Relaxed structures from a DFT study of these cases:
- bis(acetylacetonato)dioxomolybdenum adsorbed on a full inhibitor layer of bis(dimethylamino)dimethylsilane (bound by SiMe2(NMe2)2 → SiC6H17N2* + ½ H2; 2.0 per nm²) on bare Mo(110)
- the reaction MoO2(acac)2 → C10H13MoO6* + H* (by C-H scission; MoO2(acac)2 = bis(acetylacetonato)dioxomolybdenum) at a full inhibitor layer of bis(dimethylamino)dimethylsilane (bound by SiMe2(NMe2)2 → SiC6H17N2* + ½ H2; 2.0 per nm²) on bare Mo(110)
- the reaction MoO2(acac)2 → MoO(acac)2* + O* (MoO2(acac)2 = bis(acetylacetonato)dioxomolybdenum) at a full inhibitor layer of bis(dimethylamino)dimethylsilane (bound by SiMe2(NMe2)2 → SiC6H17N2* + ½ H2; 2.0 per nm²) on bare Mo(110)
- the reaction MoO2(acac)2 → MoO2(acac)2* (between the inhibitors; MoO2(acac)2 = bis(acetylacetonato)dioxomolybdenum) at a full inhibitor layer of bis(dimethylamino)dimethylsilane (bound by SiMe2(NMe2)2 → SiC6H17N2* + ½ H2; 2.0 per nm²) on bare Mo(110)
- the reaction [C6H17N2Si]* + MoO2(acac)2 → acac* + [C6H17N2Si]MoO2(acac)* (MoO2(acac)2 = bis(acetylacetonato)dioxomolybdenum) at a full inhibitor layer of bis(dimethylamino)dimethylsilane (bound by SiMe2(NMe2)2 → SiC6H17N2* + ½ H2; 2.0 per nm²) on bare Mo(110)
- bis(acetylacetonato)dioxomolybdenum adsorbed on a full inhibitor layer of bis(dimethylamino)dimethylsilane (bound by SiMe2(NMe2)2 → SiC6H17N2* + ½ H2; 2.0 per nm²), less one molecule per cell, on bare Mo(110)
- the reaction MoO2(acac)2 → C10H13MoO6* + H* (by C-H scission; MoO2(acac)2 = bis(acetylacetonato)dioxomolybdenum) at a full inhibitor layer of bis(dimethylamino)dimethylsilane (bound by SiMe2(NMe2)2 → SiC6H17N2* + ½ H2; 2.0 per nm²), less one molecule per cell, on bare Mo(110)

They can include metastable forms and reference structures, such as a clean host or a free molecule. Learned potentials proposed many of the starting structures, and made any amorphous part.

A slab (C28H65Mo89N6O6Si3, net moment 1.1 μB), relaxed in r2SCAN+rVV10 with the first 44 atoms held:
197
Lattice="12.9631 0 0 -6.1003 11.8623 0 0 0 30" pbc="T T F"
Mo 6.482 0 6
Mo 9.15 0.539 6
Mo 11.819 1.078 6
Mo 1.525 1.618 6
Mo 4.194 2.157 6
Mo 6.863 2.696 6
Mo 9.532 3.235 6
Mo -0.762 3.774 6
Mo 1.906 4.314 6
Mo 4.575 4.853 6
Mo 7.244 5.392 6
Mo -3.05 5.931 6
Mo -0.381 6.47 6
Mo 2.288 7.01 6
Mo 4.957 7.549 6
Mo 7.625 8.088 6
Mo -2.669 8.627 6
Mo 0 9.166 6
Mo 2.669 9.706 6
Mo 5.338 10.245 6
Mo -4.957 10.784 6
Mo -2.288 11.323 6
Mo 0 0 8.223
Mo 2.669 0.539 8.223
Mo 5.338 1.078 8.223
Mo 8.007 1.618 8.223
Mo 10.676 2.157 8.223
Mo 0.381 2.696 8.223
Mo 3.05 3.235 8.223
Mo 5.719 3.774 8.223
Mo 8.388 4.314 8.223
Mo -1.906 4.853 8.223
Mo 0.763 5.392 8.223
Mo 3.431 5.931 8.223
Mo 6.1 6.47 8.223
Mo 8.769 7.01 8.223
Mo -1.525 7.549 8.223
Mo 1.144 8.088 8.223
Mo 3.813 8.627 8.223
Mo 6.482 9.166 8.223
Mo -3.813 9.706 8.223
Mo -1.144 10.245 8.223
Mo 1.525 10.784 8.223
Mo 4.194 11.323 8.223
Mo 11.831 1.077 10.436
Mo 1.54 1.634 10.445
Mo 6.854 2.706 10.437
Mo -0.784 3.768 10.445
Mo 1.898 4.308 10.448
Mo 7.236 5.374 10.427
Mo -0.384 6.459 10.427
Mo 6.507 0.027 10.455
Mo 9.161 0.552 10.476
Mo 4.191 2.157 10.457
Mo 9.508 3.221 10.475
Mo 4.551 4.843 10.48
Mo -3.043 5.955 10.464
Mo 2.295 7.037 10.497
Mo 4.956 7.53 10.466
Mo 7.628 8.105 10.474
Mo -2.663 8.643 10.474
Mo 0.021 9.147 10.458
Mo 2.662 9.732 10.483
Mo 5.334 10.213 10.475
Mo -4.943 10.791 10.457
Mo -2.288 11.31 10.451
Mo 5.38 1.108 12.544
Mo 0.43 2.698 12.546
Mo 8.346 4.365 12.529
Mo 8.767 7.015 12.542
Mo -1.127 10.297 12.538
Mo 0.014 0.004 12.568
Mo 2.714 0.492 12.615
Mo 5.641 3.844 12.567
Mo -1.894 4.884 12.563
Mo 0.743 5.36 12.586
Mo 3.33 5.824 12.635
Mo 6.038 6.533 12.615
Mo 1.093 8.035 12.599
Mo 6.503 9.236 12.586
Mo 4.279 11.421 12.57
Mo 10.729 2.237 12.669
Mo 3.037 3.17 12.74
Mo -1.499 7.562 12.731
Mo 1.558 10.769 12.71
Mo 7.983 1.629 12.758
Mo -3.792 9.668 12.773
Mo 3.815 8.592 12.853
O 5.449 8.034 13.997
O 2.178 9.156 13.97
C 8.943 0.022 14.449
C -2.418 10.716 14.449
H -1.289 10.881 14.492
C 3.932 4.095 14.624
H 5.058 4.181 14.613
H 3.813 11.312 14.568
H 8.416 4.488 14.747
H 8.724 6.631 14.745
H 3.63 5.17 14.802
H -2.781 11.682 14.839
N 10.763 2.267 15.009
N 7.798 2.465 15.003
H 10.184 4.29 15.032
N -4.324 8.745 15.03
H 2.156 11.201 14.98
H -0.148 1.815 15.104
H 5.714 2.122 15.109
H -1.059 4 15.142
N -1.489 7.996 15.138
H 0.057 9.467 15.098
H 7.132 7.29 15.243
H 6.705 9.551 15.229
H 6.749 4.276 15.281
Mo 3.793 8.596 15.339
H 11.762 0.423 15.37
H 6.691 0.691 15.401
H 1.102 3.433 15.419
C 7.754 3.876 15.385
C 8.208 7.384 15.37
H 0.602 7.815 15.381
H 1.968 1.437 15.498
Si 9.213 1.518 15.468
C 10.932 3.644 15.484
Si -2.706 9.248 15.509
H -4.961 10.697 15.535
C 11.884 1.487 15.576
C 6.632 1.764 15.586
H 1.158 5.169 15.609
H -0.824 6.092 15.643
H -2.574 6.23 15.57
C -0.188 8.534 15.6
C 7.687 9.663 15.675
C -1.67 6.736 15.88
O 2.603 7.025 16.123
O 4.907 10.284 16.132
C 1.137 4.227 16.179
Si 3.749 3.491 16.417
H 8.085 4.043 16.421
H 8.447 7.137 16.417
C 2.331 1.197 16.505
H 2.389 0.111 16.577
H 10.881 3.716 16.583
H 11.96 1.657 16.658
N 3.641 1.776 16.737
H 6.575 1.932 16.663
O 5.194 7.806 16.723
H -0.199 8.7 16.681
H 7.598 9.426 16.74
O 2.344 9.517 16.654
H 0.212 4.179 16.754
H -1.694 6.905 16.967
N 2.268 4.124 17.07
H 5.444 5.138 17.085
H 1.576 1.53 17.237
H 6.848 11.535 17.231
C 9.183 1.555 17.349
H 4.755 0.11 17.398
H 0.503 6.175 17.384
C 2.537 6.89 17.4
C -2.732 9.422 17.392
C 4.912 10.579 17.378
C 5.129 4.175 17.49
H 6.015 3.55 17.57
H 8.991 2.586 17.668
H -3.37 10.247 17.711
H 8.388 0.936 17.76
C 4.357 1.064 17.774
H 10.115 1.238 17.811
H -1.739 9.606 17.807
C 2.554 10.086 17.771
C 4.897 7.387 17.891
H -3.122 8.514 17.863
H 0.606 10.924 17.949
C 1.184 6.722 18.023
C 6.17 11.15 17.984
H 5.19 1.649 18.163
H 0.761 7.718 18.159
C 3.814 10.458 18.231
C 3.616 7.018 18.281
H 6.971 7.535 18.387
C 2.007 3.77 18.455
H 4.753 4.351 18.501
H 6.691 10.359 18.534
H 3.704 0.826 18.629
C 1.336 10.42 18.588
H 12.037 0.076 18.702
H 2.316 2.745 18.706
H 0.94 3.851 18.674
C 6.024 7.332 18.885
H 1.248 6.252 19.002
H 0.859 9.51 18.961
H 2.537 4.439 19.144
H 3.902 10.862 19.23
H 3.448 6.791 19.327
H 6.07 6.362 19.383
H 1.574 11.058 19.438
H 5.862 8.091 19.657

A slab (C28H65Mo89N6O6Si3), relaxed in r2SCAN+rVV10 with the first 44 atoms held:
197
Lattice="12.9631 0 0 -6.1003 11.8623 0 0 0 30" pbc="T T F"
Mo 6.482 0 6
Mo 9.15 0.539 6
Mo 11.819 1.078 6
Mo 1.525 1.618 6
Mo 4.194 2.157 6
Mo 6.863 2.696 6
Mo 9.532 3.235 6
Mo -0.762 3.774 6
Mo 1.906 4.314 6
Mo 4.575 4.853 6
Mo 7.244 5.392 6
Mo -3.05 5.931 6
Mo -0.381 6.47 6
Mo 2.288 7.01 6
Mo 4.957 7.549 6
Mo 7.625 8.088 6
Mo -2.669 8.627 6
Mo 0 9.166 6
Mo 2.669 9.706 6
Mo 5.338 10.245 6
Mo -4.957 10.784 6
Mo -2.288 11.323 6
Mo 0 0 8.223
Mo 2.669 0.539 8.223
Mo 5.338 1.078 8.223
Mo 8.007 1.618 8.223
Mo 10.676 2.157 8.223
Mo 0.381 2.696 8.223
Mo 3.05 3.235 8.223
Mo 5.719 3.774 8.223
Mo 8.388 4.314 8.223
Mo -1.906 4.853 8.223
Mo 0.763 5.392 8.223
Mo 3.431 5.931 8.223
Mo 6.1 6.47 8.223
Mo 8.769 7.01 8.223
Mo -1.525 7.549 8.223
Mo 1.144 8.088 8.223
Mo 3.813 8.627 8.223
Mo 6.482 9.166 8.223
Mo -3.813 9.706 8.223
Mo -1.144 10.245 8.223
Mo 1.525 10.784 8.223
Mo 4.194 11.323 8.223
Mo 6.859 2.699 10.435
Mo -0.379 6.461 10.44
Mo 2.269 7.023 10.424
Mo 5.364 10.236 10.438
Mo 6.476 0.01 10.462
Mo 9.153 0.545 10.469
Mo 11.799 1.068 10.453
Mo 1.515 1.604 10.453
Mo 4.192 2.146 10.458
Mo 9.514 3.235 10.465
Mo -0.782 3.756 10.451
Mo 1.918 4.328 10.457
Mo 4.575 4.868 10.458
Mo 7.258 5.407 10.487
Mo -3.043 5.937 10.473
Mo 4.942 7.538 10.473
Mo 7.636 8.089 10.489
Mo -2.678 8.616 10.484
Mo -0.007 9.168 10.45
Mo 2.672 9.714 10.456
Mo -4.957 10.799 10.457
Mo -2.299 11.312 10.479
Mo 0.374 2.715 12.54
Mo 0.823 5.351 12.531
Mo 5.323 1.098 12.585
Mo 7.958 1.665 12.626
Mo 3.01 3.209 12.554
Mo 5.627 3.809 12.576
Mo 8.412 4.346 12.596
Mo -1.916 4.816 12.584
Mo 6.129 6.502 12.649
Mo -1.459 7.466 12.605
Mo 1.185 8.057 12.575
Mo 3.816 8.592 12.571
Mo 6.459 9.135 12.571
Mo -1.119 10.293 12.624
Mo 1.53 10.728 12.626
Mo 4.111 11.315 12.603
Mo 6.81 11.856 12.608
Mo 2.667 0.598 12.714
Mo 10.717 2.124 12.69
Mo 3.476 5.933 12.698
Mo -3.709 9.675 12.667
Mo 8.738 7.021 12.784
H -4.626 11.195 13.588
C 4.907 5.419 14.432
H 5.25 4.328 14.543
H 5.634 11.445 14.547
H 5.876 6.003 14.618
C -2.431 9.86 14.585
C 2.993 11.043 14.581
H -1.353 10.186 14.694
H 1.882 10.874 14.7
H 9.012 3.675 14.832
H -0.038 0.905 14.903
H 1.889 1.573 14.854
H -2.04 5.352 14.879
N -1.181 7.284 14.946
H 0.94 7.304 14.924
N 10.905 1.521 15.033
N 8.001 1.832 14.993
H 7.252 3.785 15.124
H -0.266 5.395 15.064
H 7.955 9.487 15.083
H 3.416 10.197 15.121
H -2.929 10.671 15.109
C 11.95 0.476 15.177
C 2.853 1.194 15.201
H 3.657 1.923 15.15
H 5.915 1.933 15.19
N 8.842 7.534 15.212
H 0.185 8.906 15.206
H 2.274 3.863 15.288
H 3.748 8.178 15.316
H 6.574 0.31 15.449
C 8.162 3.237 15.381
C -1.202 5.879 15.363
C 0.108 7.84 15.424
H 6.822 8.14 15.356
Si 9.347 0.757 15.488
H -0.678 3.029 15.504
Si -2.533 8.307 15.527
C 6.751 1.371 15.63
C 7.808 8.54 15.608
H 9.253 5.548 15.835
C 11.361 2.618 15.922
H 7.549 6.01 15.859
H 10.626 3.415 15.974
C 8.565 6.355 16.056
H 4.961 9.201 16.139
H 12.033 0.106 16.203
Si 4.337 5.665 16.241
C 2.058 4.194 16.309
C 4.223 8.399 16.281
C 2.801 0.533 16.442
H 0.968 4.226 16.415
H 8.338 3.354 16.463
N 2.625 5.513 16.534
H -1.31 5.765 16.454
H 0.24 7.675 16.5
H 6.778 1.567 16.71
H 7.844 8.738 16.687
N 4.848 7.209 16.805
O -4.396 11.731 16.795
H 11.572 2.246 16.932
H 4.952 3.369 16.913
H 4.835 0.944 16.953
H 2.419 3.434 17.019
H 3.444 8.798 16.955
H 8.637 6.611 17.122
C 3.904 0.56 17.335
C 9.313 0.585 17.348
C 5.204 4.366 17.283
H 6.292 4.457 17.281
C -2.293 8.499 17.37
H -1.433 9.151 17.546
H 10.214 0.069 17.695
H 2.353 11.846 17.654
C 2.185 6.032 17.823
H -3.155 8.977 17.842
H 9.26 1.542 17.876
H 1.089 6.031 17.862
H -2.106 7.552 17.884
H 2.529 7.056 17.971
O 6.21 11.094 17.989
C 5.442 7.438 18.109
H 6.115 8.301 18.071
H 4.863 4.411 18.322
H 6.011 6.567 18.433
O 0.588 1.603 18.573
Mo -5.293 11.781 18.578
C 3.858 0.182 18.656
H 2.53 5.423 18.675
H 4.685 7.656 18.88
H 5.965 0.552 18.954
O -4.877 9.624 19.096
H 8.248 7.092 19.311
O -3.316 11.675 19.275
C 5.095 0.193 19.503
H -0.807 11.043 19.866
H -3.26 7.609 20.156
C 8.611 7.605 20.202
C 8.128 9.028 20.202
H 4.934 0.821 20.381
O -5.737 11.768 20.58
H 8.305 7.065 21.096
C 7.77 9.623 21.428
C 7.337 10.932 21.547
H 7.827 9.022 22.325
H 5.914 11.847 22.83
C 6.944 11.488 22.881
H 0.708 0.491 23.105
H 7.035 10.753 23.678

A slab (C28H65Mo89N6O6Si3), relaxed in r2SCAN+rVV10 with the first 44 atoms held:
197
Lattice="12.9631 0 0 -6.1003 11.8623 0 0 0 30" pbc="T T F"
Mo 6.482 0 6
Mo 9.15 0.539 6
Mo 11.819 1.078 6
Mo 1.525 1.618 6
Mo 4.194 2.157 6
Mo 6.863 2.696 6
Mo 9.532 3.235 6
Mo -0.762 3.774 6
Mo 1.906 4.314 6
Mo 4.575 4.853 6
Mo 7.244 5.392 6
Mo -3.05 5.931 6
Mo -0.381 6.47 6
Mo 2.288 7.01 6
Mo 4.957 7.549 6
Mo 7.625 8.088 6
Mo -2.669 8.627 6
Mo 0 9.166 6
Mo 2.669 9.706 6
Mo 5.338 10.245 6
Mo -4.957 10.784 6
Mo -2.288 11.323 6
Mo 0 0 8.223
Mo 2.669 0.539 8.223
Mo 5.338 1.078 8.223
Mo 8.007 1.618 8.223
Mo 10.676 2.157 8.223
Mo 0.381 2.696 8.223
Mo 3.05 3.235 8.223
Mo 5.719 3.774 8.223
Mo 8.388 4.314 8.223
Mo -1.906 4.853 8.223
Mo 0.763 5.392 8.223
Mo 3.431 5.931 8.223
Mo 6.1 6.47 8.223
Mo 8.769 7.01 8.223
Mo -1.525 7.549 8.223
Mo 1.144 8.088 8.223
Mo 3.813 8.627 8.223
Mo 6.482 9.166 8.223
Mo -3.813 9.706 8.223
Mo -1.144 10.245 8.223
Mo 1.525 10.784 8.223
Mo 4.194 11.323 8.223
Mo 1.531 1.613 10.45
Mo 6.869 2.694 10.432
Mo -0.378 6.462 10.446
Mo 2.266 7.021 10.43
Mo 5.356 10.232 10.435
Mo -4.976 10.791 10.445
Mo 6.481 0.009 10.457
Mo 9.165 0.545 10.475
Mo 11.812 1.07 10.471
Mo 4.201 2.158 10.45
Mo 9.523 3.235 10.47
Mo -0.784 3.765 10.458
Mo 1.907 4.331 10.464
Mo 4.569 4.865 10.459
Mo 7.26 5.408 10.481
Mo -3.042 5.941 10.474
Mo 4.938 7.542 10.477
Mo 7.627 8.091 10.475
Mo -2.683 8.619 10.482
Mo -0.004 9.166 10.457
Mo 2.671 9.718 10.461
Mo -2.28 11.31 10.456
Mo 2.686 0.574 12.58
Mo 5.312 1.106 12.593
Mo 7.955 1.667 12.626
Mo 0.389 2.698 12.582
Mo 3.028 3.208 12.588
Mo 5.643 3.81 12.558
Mo 8.412 4.352 12.59
Mo -1.909 4.819 12.588
Mo 0.819 5.358 12.555
Mo 6.131 6.508 12.637
Mo -1.472 7.499 12.629
Mo 1.174 8.065 12.565
Mo 3.82 8.601 12.571
Mo 6.49 9.174 12.585
Mo -3.761 9.687 12.625
Mo -1.158 10.306 12.623
Mo 1.532 10.737 12.62
Mo 4.14 11.335 12.617
Mo 6.846 11.842 12.585
Mo 10.702 2.133 12.738
Mo 3.473 5.925 12.685
Mo 8.732 7.032 12.781
H 1.128 1.149 13.641
C 4.938 5.376 14.381
H 5.314 4.293 14.488
H 5.869 5.986 14.629
C -2.629 10.007 14.587
C 3.014 11.064 14.568
H -1.564 10.357 14.718
H 1.927 10.789 14.702
H 8.746 3.693 14.855
H -2.058 5.476 14.884
H 5.675 11.605 14.857
N 7.862 1.78 14.981
N -1.275 7.44 14.965
H 0.84 7.52 15.024
N 10.781 1.643 15.099
H 5.749 1.735 15.095
H 3.085 3.179 15.065
H 7.764 9.467 15.055
H 3.52 10.251 15.092
H -3.167 10.799 15.125
H 7 3.678 15.211
H -0.299 5.587 15.16
N 8.746 7.553 15.165
H 3.476 7.992 15.167
H -0.135 1.116 15.303
H 6.687 8.072 15.292
H 0.04 9.095 15.285
H 6.522 0.166 15.397
C 7.947 3.182 15.413
H 1.357 3.331 15.413
C -1.268 6.036 15.404
C 11.85 0.661 15.461
Si 9.257 0.779 15.508
C -0.02 8.029 15.498
Si -2.682 8.424 15.534
C 6.614 1.238 15.567
H -0.9 3.214 15.636
C 7.657 8.503 15.564
C 2.358 3.515 15.827
H 9.23 5.579 15.803
H 7.513 5.981 15.823
H 10.358 3.597 15.857
C 11.099 2.814 15.959
C 8.516 6.365 16.02
N 2.549 4.92 16.147
Si 4.208 5.463 16.143
C 3.774 8.199 16.207
H 4.49 9.029 16.228
H 3.597 0.588 16.429
H 11.774 0.378 16.51
H 8.159 3.272 16.489
H -1.43 5.937 16.489
H 6.572 1.44 16.642
H 0.062 7.864 16.579
H 7.658 8.683 16.643
H 2.501 2.852 16.695
H 2.868 8.531 16.746
N 4.369 7.028 16.803
H 5.124 3.276 16.852
H 11.182 2.51 17.009
H 8.574 6.635 17.082
H 0.719 5.054 17.176
C 5.161 4.291 17.253
C 1.779 5.282 17.332
C 9.153 0.546 17.355
H 6.209 4.566 17.394
C -2.496 8.58 17.379
O 6.196 10.33 17.421
C 3.861 0.428 17.467
H 1.876 6.349 17.535
H -1.741 9.337 17.602
H 2.158 11.827 17.597
H 3.914 11.845 17.723
H 4.851 0.697 17.809
H 9.114 1.476 17.928
H -2.194 7.642 17.856
H -3.417 8.913 17.862
O -4.382 11.509 17.941
H 4.692 4.247 18.24
H 2.094 4.726 18.229
C 4.817 7.3 18.163
H 5.454 8.188 18.169
C -3.136 11.811 18.365
H 5.384 6.463 18.567
O 12.245 0.82 18.746
H 3.968 7.491 18.838
Mo 6.877 11.141 18.786
O 7.727 9.044 19.196
H 8.311 6.448 19.529
C -2.809 11.584 19.75
H -1.765 11.652 20.023
O 5.485 10.404 20.109
C 7.53 8.314 20.198
H -3.479 7.485 20.327
C 8.451 7.135 20.368
O -5.023 11.346 20.524
C -3.726 11.358 20.728
C 5.518 9.493 21.01
C 6.49 8.511 21.131
H 8.281 6.595 21.297
H 3.43 9.473 21.408
H 6.398 7.811 21.949
C 4.366 9.54 21.967
C -3.334 11.129 22.155
H -2.255 11.178 22.297
H -3.697 10.151 22.481
H 4.365 10.508 22.473
H 4.407 8.741 22.704
H 2.284 0.011 22.794

A slab (C18H51Mo88N6Si3), relaxed in r2SCAN+rVV10 with the first 44 atoms held:
166
Lattice="12.9631 0 0 -6.1003 11.8623 0 0 0 27.5" pbc="T T F"
Mo 6.482 0 6
Mo 9.15 0.539 6
Mo 11.819 1.078 6
Mo 1.525 1.618 6
Mo 4.194 2.157 6
Mo 6.863 2.696 6
Mo 9.532 3.235 6
Mo -0.762 3.774 6
Mo 1.906 4.314 6
Mo 4.575 4.853 6
Mo 7.244 5.392 6
Mo -3.05 5.931 6
Mo -0.381 6.47 6
Mo 2.288 7.01 6
Mo 4.957 7.549 6
Mo 7.625 8.088 6
Mo -2.669 8.627 6
Mo 0 9.166 6
Mo 2.669 9.706 6
Mo 5.338 10.245 6
Mo -4.957 10.784 6
Mo -2.288 11.323 6
Mo 0 0 8.223
Mo 2.669 0.539 8.223
Mo 5.338 1.078 8.223
Mo 8.007 1.618 8.223
Mo 10.676 2.157 8.223
Mo 0.381 2.696 8.223
Mo 3.05 3.235 8.223
Mo 5.719 3.774 8.223
Mo 8.388 4.314 8.223
Mo -1.906 4.853 8.223
Mo 0.763 5.392 8.223
Mo 3.431 5.931 8.223
Mo 6.1 6.47 8.223
Mo 8.769 7.01 8.223
Mo -1.525 7.549 8.223
Mo 1.144 8.088 8.223
Mo 3.813 8.627 8.223
Mo 6.482 9.166 8.223
Mo -3.813 9.706 8.223
Mo -1.144 10.245 8.223
Mo 1.525 10.784 8.223
Mo 4.194 11.323 8.223
Mo 1.532 1.611 10.45
Mo 6.866 2.693 10.437
Mo -0.381 6.463 10.446
Mo 2.264 7.019 10.43
Mo 5.359 10.235 10.436
Mo -4.972 10.791 10.439
Mo 6.483 0.006 10.457
Mo 9.16 0.548 10.476
Mo 11.81 1.072 10.466
Mo 4.198 2.156 10.451
Mo 9.521 3.234 10.476
Mo -0.784 3.761 10.461
Mo 1.908 4.328 10.468
Mo 4.569 4.864 10.462
Mo 7.259 5.405 10.484
Mo -3.042 5.943 10.476
Mo 4.936 7.538 10.476
Mo 7.631 8.092 10.478
Mo -2.677 8.618 10.481
Mo -0.003 9.163 10.456
Mo 2.674 9.717 10.459
Mo -2.287 11.309 10.455
Mo 2.671 0.56 12.572
Mo 5.312 1.104 12.586
Mo 7.957 1.666 12.63
Mo 0.38 2.694 12.569
Mo 2.996 3.175 12.598
Mo 5.629 3.803 12.565
Mo 8.417 4.35 12.591
Mo -1.917 4.829 12.588
Mo 0.813 5.353 12.56
Mo 6.128 6.511 12.636
Mo -1.476 7.502 12.644
Mo 1.178 8.054 12.565
Mo 3.818 8.6 12.566
Mo 6.485 9.174 12.573
Mo -3.752 9.704 12.628
Mo -1.145 10.306 12.623
Mo 1.535 10.731 12.623
Mo 4.14 11.332 12.615
Mo 6.859 11.854 12.574
Mo 10.724 2.125 12.736
Mo 3.47 5.918 12.694
Mo 8.729 7.045 12.773
C 4.947 5.377 14.404
H 5.324 4.291 14.499
H 5.896 5.982 14.608
C -2.632 10.058 14.603
C 3.029 11.049 14.582
H -1.541 10.35 14.692
H 1.925 10.819 14.689
H 8.791 3.684 14.884
N 7.903 1.777 15.032
H -2.099 5.521 14.961
N -1.301 7.474 15.034
H 7.743 9.5 15.047
H 5.665 11.535 14.975
H -0.072 1.046 15.095
H 0.809 7.525 15.111
H 3.486 10.214 15.109
H -3.117 10.888 15.136
N 10.848 1.6 15.159
H 5.799 1.75 15.162
H 3.049 3.238 15.236
H 7.048 3.679 15.234
H -0.351 5.613 15.243
N 8.714 7.602 15.226
H 3.487 8.007 15.26
H 6.661 8.109 15.262
H 0.039 9.114 15.313
H 6.552 0.17 15.412
C 11.94 0.639 15.467
Si 9.297 0.762 15.502
C 7.992 3.181 15.451
C -1.313 6.075 15.488
Si -2.708 8.472 15.528
C 6.656 1.234 15.622
H 1.352 3.469 15.618
C -0.045 8.057 15.566
C 7.617 8.546 15.572
H -0.826 3.173 15.659
H 10.435 3.583 15.806
H 9.183 5.622 15.834
H 7.472 6.033 15.853
C 11.16 2.795 15.97
C 2.365 3.618 16.009
C 8.475 6.409 16.063
H 4.632 9.047 16.144
Si 4.293 5.499 16.175
N 2.626 5.016 16.297
C 3.895 8.238 16.253
H 8.199 3.283 16.529
H 12.034 0.479 16.551
H -1.478 5.991 16.575
H 6.626 1.405 16.707
H 0.021 7.924 16.654
H 7.582 8.728 16.656
N 4.513 7.073 16.832
H 2.497 2.975 16.897
H 5.196 3.313 16.886
H 3.069 8.627 16.874
H 11.196 2.551 17.041
H 8.53 6.654 17.133
C 5.253 4.327 17.289
H 0.807 5.312 17.3
C 9.215 0.533 17.37
H 6.31 4.573 17.409
C -2.57 8.706 17.393
C 1.88 5.464 17.458
H 2.048 6.528 17.633
H -1.722 9.357 17.618
H 2.253 11.777 17.631
H 10.102 0.009 17.735
H -3.46 9.198 17.793
H 9.132 1.47 17.928
H -2.429 7.776 17.949
H 5.718 8.196 18.129
C 5.026 7.343 18.157
H 4.798 4.299 18.285
H 2.151 4.917 18.379
H 5.566 6.488 18.558
H 4.222 7.604 18.864
